Relaxed surfaces of BaCu3O4 (Cmmm)

Miller indices refer to the conventional cell with roughly a = 5.5 Å, b = 11.0 Å, c = 4.0 Å. A slab's termination, or an adsorbate's site, needn't be the most stable one. Unless it was free, the lattice is the bulk crystal's, which may come from another functional.

A (001) slab (8 Ba, 24 Cu and 32 O atoms), relaxed in r2SCAN:
64
Lattice="6.1393 0 0 1.1985 9.8449 0 0 0 31.6134" pbc="T T F"
Ba 0 0 8.116
O 4.269 0.638 9.656
O 0.609 1.892 9.691
O 6.728 7.953 9.691
O 3.069 9.207 9.656
Cu 2.433 1.218 9.822
Cu 4.891 2.531 9.842
Cu 2.447 7.314 9.842
Cu 4.905 8.627 9.822
Cu 1.293 3.727 9.931
Cu 6.045 6.118 9.931
O 3.043 2.967 10.073
O 5.622 4.26 10.095
O 1.716 5.585 10.095
O 4.295 6.877 10.073
Ba 3.669 4.922 11.835
Ba 0 0 11.874
O 4.253 0.638 13.726
O 3.085 9.207 13.726
Cu 2.427 1.219 13.785
O 0.617 1.894 13.775
Cu 4.903 2.469 13.829
Cu 2.435 7.376 13.829
O 6.721 7.951 13.775
Cu 4.911 8.626 13.785
O 3.05 3.02 13.887
Cu 1.248 3.707 13.872
O 5.565 4.281 13.934
O 1.773 5.563 13.934
Cu 6.09 6.137 13.872
O 4.288 6.825 13.887
Ba 0 0 15.789
Ba 3.669 4.922 15.827
O 4.243 0.641 17.681
Cu 2.421 1.215 17.743
O 0.619 1.902 17.728
O 6.719 7.943 17.728
Cu 4.917 8.63 17.743
O 3.094 9.204 17.681
Cu 4.905 2.454 17.786
O 3.052 3.028 17.84
Cu 1.242 3.704 17.83
Cu 6.096 6.141 17.83
O 4.286 6.817 17.84
Cu 2.433 7.391 17.786
O 5.555 4.285 17.89
O 1.782 5.56 17.89
Ba 3.669 4.922 19.742
Ba 0 0 19.78
O 4.187 0.663 21.52
O 0.626 1.955 21.542
O 6.712 7.89 21.542
O 3.151 9.182 21.52
Cu 2.376 1.195 21.684
Cu 4.961 8.65 21.684
Cu 4.917 2.392 21.774
Cu 1.236 3.705 21.794
Cu 6.102 6.14 21.794
Cu 2.421 7.453 21.774
O 3.06 3.031 21.925
O 4.278 6.814 21.925
O 5.54 4.284 21.96
O 1.798 5.561 21.96
Ba 3.669 4.922 23.5

A (001) slab (4 Ba, 12 Cu and 16 O atoms, net moment 0.5 μB), relaxed in r2SCAN with the first 16 atoms held:
32
Lattice="5.5076 0 0 2.7538 5.4871 0 0 0 29.6367" pbc="T T F"
Cu 2.754 0 11.853
O 1.418 1.403 11.853
O 4.089 1.403 11.853
Cu 5.508 2.712 11.853
Cu 2.754 2.775 11.853
O 4.172 4.084 11.853
O 6.843 4.084 11.853
Ba 0 0 13.83
Cu 2.754 0 15.807
O 1.418 1.403 15.807
O 4.089 1.403 15.807
Cu 5.508 2.712 15.807
Cu 2.754 2.775 15.807
O 4.172 4.084 15.807
O 6.843 4.084 15.807
Ba 0 0 17.783
Cu 2.754 0 7.836
Cu 5.508 2.646 7.949
Cu 2.754 2.841 7.949
O 1.482 1.476 8.029
O 4.026 1.476 8.029
O 4.235 4.011 8.029
O 6.78 4.011 8.029
Ba 0 0 9.804
Cu 2.754 0 19.831
O 1.373 1.382 19.894
O 4.135 1.382 19.894
Cu 2.754 2.737 19.854
Cu 5.508 2.75 19.854
O 4.127 4.105 19.894
O 6.888 4.105 19.894
Ba 0 0 21.527

A (111) slab (8 Ba, 24 Cu and 32 O atoms), relaxed in r2SCAN:
64
Lattice="6.1393 0 0 -1.1985 12.6268 0 0 0 27.33" pbc="T T F"
O 4.154 3.42 8.335
O 0.485 9.733 8.335
Cu 2.477 2.884 8.649
Cu 4.947 9.198 8.649
O 0.693 2.454 8.982
Ba -0.146 4.989 9.024
O 3.164 8.767 8.981
Ba 2.324 11.302 9.024
Cu 4.929 1.911 9.15
Cu 1.261 8.224 9.15
O 3.084 1.295 9.523
O -0.585 7.608 9.523
Cu 1.246 0.887 9.934
Cu 3.716 7.201 9.934
O 5.57 0.358 10.131
O 1.901 6.672 10.131
O 4.243 5.678 10.988
O 0.574 11.991 10.988
Cu 2.411 5.179 11.251
Cu 4.881 11.492 11.251
O 0.6 4.67 11.699
O 3.07 10.983 11.699
Cu 4.893 4.226 12.083
Cu 1.224 10.539 12.083
Ba 3.718 1.05 12.184
Ba 0.049 7.363 12.184
O 3.035 3.776 12.398
O -0.634 10.089 12.398
Cu 1.235 3.257 12.84
Cu 3.705 9.571 12.84
O 5.556 2.836 13.258
O 1.887 9.15 13.258
O 1.782 1.866 14.072
O 4.253 8.179 14.072
Cu -0.036 1.444 14.49
Cu 2.434 7.758 14.49
O 4.303 0.926 14.932
O 0.634 7.24 14.932
Ba 3.62 3.652 15.146
Ba -0.049 9.965 15.146
Cu 2.445 0.476 15.247
Cu 4.916 6.789 15.247
O 0.599 0.032 15.631
O 3.069 6.345 15.631
Cu 1.258 5.836 16.079
Cu 3.729 12.15 16.079
O 5.565 5.337 16.342
O 1.896 11.651 16.342
O 1.768 4.344 17.199
O 4.238 10.657 17.199
Cu -0.047 3.815 17.396
Cu 2.423 10.128 17.396
O 4.254 3.407 17.807
O 0.585 9.72 17.807
Cu 2.408 2.791 18.18
Cu 4.879 9.104 18.18
O 0.505 2.248 18.348
Ba 3.815 6.027 18.306
O 2.976 8.561 18.349
Ba 0.146 12.34 18.306
Cu 4.861 1.817 18.681
Cu 1.192 8.131 18.681
O 3.183 1.282 18.995
O -0.485 7.596 18.995

A (121) slab (16 Ba, 48 Cu and 64 O atoms), relaxed in r2SCAN:
128
Lattice="13.5591 0 0 4.6106 12.7157 0 0 0 25.575" pbc="T T F"
Ba 9.3 9.019 7.973
Ba 16.079 9.019 7.973
O 4.761 10.402 8.003
O 11.54 10.402 8.003
Cu 5.91 8.956 8.088
Cu 12.689 8.956 8.088
Cu 10.699 12.048 8.054
Cu 17.478 12.048 8.054
O 7.051 7.437 8.23
O 13.831 7.437 8.23
O 4.959 0.723 8.327
O 11.739 0.723 8.327
Cu 8.113 5.84 8.327
Cu 14.893 5.84 8.327
O 2.45 4.435 8.378
O 9.23 4.435 8.378
Ba 4.647 3.203 9.103
Ba 11.426 3.203 9.103
Cu 3.606 0.087 9.384
Cu 10.386 0.087 9.384
Cu 1.354 3.345 9.422
Cu 8.133 3.345 9.422
O 6.828 4.9 9.381
O 13.607 4.9 9.381
Cu 5.778 6.502 9.393
Cu 12.557 6.502 9.393
O 4.532 7.945 9.379
O 11.312 7.945 9.379
O 9.028 11.144 9.428
O 15.807 11.144 9.428
O 2.536 1.677 9.575
O 9.316 1.677 9.575
O 6.998 12.059 10.632
O 13.777 12.059 10.632
Cu 1.276 0.89 10.748
Cu 8.056 0.89 10.748
O 6.991 2.457 10.703
O 13.771 2.457 10.703
O 4.578 5.721 10.733
O 11.358 5.721 10.733
Cu 3.449 7.203 10.663
Cu 10.229 7.203 10.663
O 9.124 8.734 10.705
O 15.904 8.734 10.705
Cu 7.969 10.358 10.71
Cu 14.749 10.358 10.71
Ba 4.638 10.458 10.735
Ba 11.418 10.458 10.735
Cu 5.759 1.722 12.045
Cu 12.539 1.722 12.045
Cu 3.478 4.807 12.048
Cu 10.257 4.808 12.048
O 2.396 6.419 11.998
O 9.175 6.419 11.998
O 0.087 0.162 12.085
O 6.866 0.162 12.085
O 4.597 3.25 12.12
O 11.376 3.25 12.12
Ba 6.854 4.823 12.122
Ba 13.633 4.823 12.122
Cu 8.028 7.985 12.079
Cu 14.808 7.985 12.079
O 6.949 9.578 12.081
O 13.729 9.578 12.081
O 4.693 0.937 13.455
O 11.472 0.937 13.455
Cu 3.53 2.465 13.53
Cu 10.31 2.465 13.53
O 2.423 4.026 13.49
O 9.203 4.026 13.49
O 6.951 7.325 13.494
O 13.73 7.325 13.494
Cu 5.872 8.918 13.496
Cu 12.651 8.918 13.496
Ba 7.046 12.08 13.453
Cu 10.422 12.095 13.527
Ba 13.826 12.08 13.453
Cu 17.202 12.095 13.527
O 4.725 10.484 13.577
O 11.505 10.484 13.577
Cu 1.234 3.297 14.827
Cu 8.013 3.297 14.827
Ba 2.482 6.445 14.84
Ba 9.262 6.445 14.84
O 9.322 11.182 14.842
O 16.101 11.182 14.842
O 2.298 1.73 14.872
O 9.078 1.73 14.872
O 6.902 4.844 14.943
O 13.682 4.844 14.943
Cu 5.931 6.545 14.865
Cu 12.71 6.545 14.865
O 4.776 8.169 14.87
O 11.555 8.169 14.87
Cu 3.671 9.7 14.912
Cu 10.451 9.7 14.912
O 6.753 2.511 16
O 13.533 2.511 16
O 4.872 5.758 16.147
O 11.652 5.758 16.147
Cu 1.156 0.843 16.153
Cu 7.936 0.843 16.153
Cu 5.683 4.1 16.191
Cu 12.463 4.1 16.191
O 9.368 8.958 16.196
O 16.148 8.958 16.196
Cu 8.122 10.401 16.182
Cu 14.902 10.401 16.182
O 7.072 12.003 16.194
O 13.852 12.003 16.194
Ba 4.643 0.984 16.472
Ba 11.422 0.984 16.472
O 4.33 3.465 17.248
O 11.11 3.465 17.248
Cu 5.787 11.062 17.248
Cu 12.566 11.062 17.248
O 4.67 12.468 17.197
O 11.45 12.468 17.197
O 6.849 9.466 17.345
O 13.628 9.466 17.345
Cu 3.201 4.855 17.521
Cu 9.981 4.855 17.521
Cu 7.99 7.947 17.487
Cu 14.77 7.947 17.487
O 2.36 6.501 17.572
O 9.139 6.501 17.572
Ba 4.6 7.884 17.602
Ba 11.38 7.884 17.602

A (131) slab (10 Ba, 30 Cu and 40 O atoms), relaxed in r2SCAN:
80
Lattice="9.9175 0 0 -0.7419 9.9828 0 0 0 27.2585" pbc="T T F"
O 7.551 2.916 8.301
O 2.222 7.907 8.301
O 1.223 2.219 8.404
Cu 9.31 2.442 8.436
O 5.811 7.211 8.404
Cu 3.98 7.433 8.436
Ba 5.564 4.436 8.721
Ba 0.234 9.427 8.721
Cu 2.971 2.019 8.953
Cu 7.559 7.011 8.953
O 4.827 1.936 9.306
O -0.503 6.928 9.306
Cu 6.849 1.577 9.413
Cu 1.519 6.568 9.413
O 8.728 1.084 9.69
O 3.398 6.076 9.69
O 2.669 0.773 10.447
O 7.257 5.765 10.447
Cu 4.564 0.593 10.65
Cu 9.151 5.584 10.65
O 6.462 0.328 10.825
O 1.133 5.319 10.825
Ba 0.722 2.553 11.243
Cu 3.034 4.984 11.174
Ba 5.309 7.545 11.243
Cu 7.622 9.975 11.174
O 4.942 4.761 11.561
O -0.387 9.753 11.561
Cu 6.826 4.582 11.827
Cu 1.496 9.573 11.827
O 8.684 4.358 12.118
O 3.354 9.35 12.118
O 2.694 3.877 12.724
O 7.282 8.868 12.724
Cu 4.564 3.613 13.04
Cu 9.151 8.605 13.04
O 6.476 3.415 13.283
O 1.147 8.407 13.283
Ba 6.072 0.682 13.629
Cu 8.366 3.177 13.629
Ba 0.742 5.673 13.629
Cu 3.036 8.169 13.629
O 0.337 2.939 13.975
O 4.925 7.931 13.975
Cu 2.25 2.741 14.218
Cu 6.838 7.733 14.218
O 4.12 2.478 14.535
O 8.708 7.469 14.535
O 8.047 1.996 15.14
O 2.718 6.988 15.14
Cu -0.012 1.773 15.431
Cu 4.576 6.764 15.431
O 1.871 1.593 15.697
O 6.459 6.585 15.697
Ba 6.092 3.801 16.015
Ba 0.762 8.793 16.015
Cu 3.78 1.371 16.084
Cu 8.368 6.362 16.084
O 5.681 1.035 16.433
O 0.351 6.027 16.433
Cu 7.58 0.77 16.609
Cu 2.25 5.762 16.609
O 9.474 0.59 16.812
O 4.144 5.581 16.812
O 3.416 0.279 17.568
O 8.003 5.27 17.568
Cu -0.036 4.778 17.846
Cu 4.552 9.769 17.846
O 1.987 4.418 17.953
O 6.574 9.41 17.953
Cu 3.843 4.335 18.305
Cu 8.431 9.327 18.305
Ba 1.249 1.919 18.537
Ba 5.837 6.91 18.537
Cu 7.422 3.913 18.822
Cu 2.092 8.904 18.822
O 5.591 4.135 18.854
O 0.261 9.127 18.854
O 9.18 3.439 18.958
O 3.85 8.43 18.958
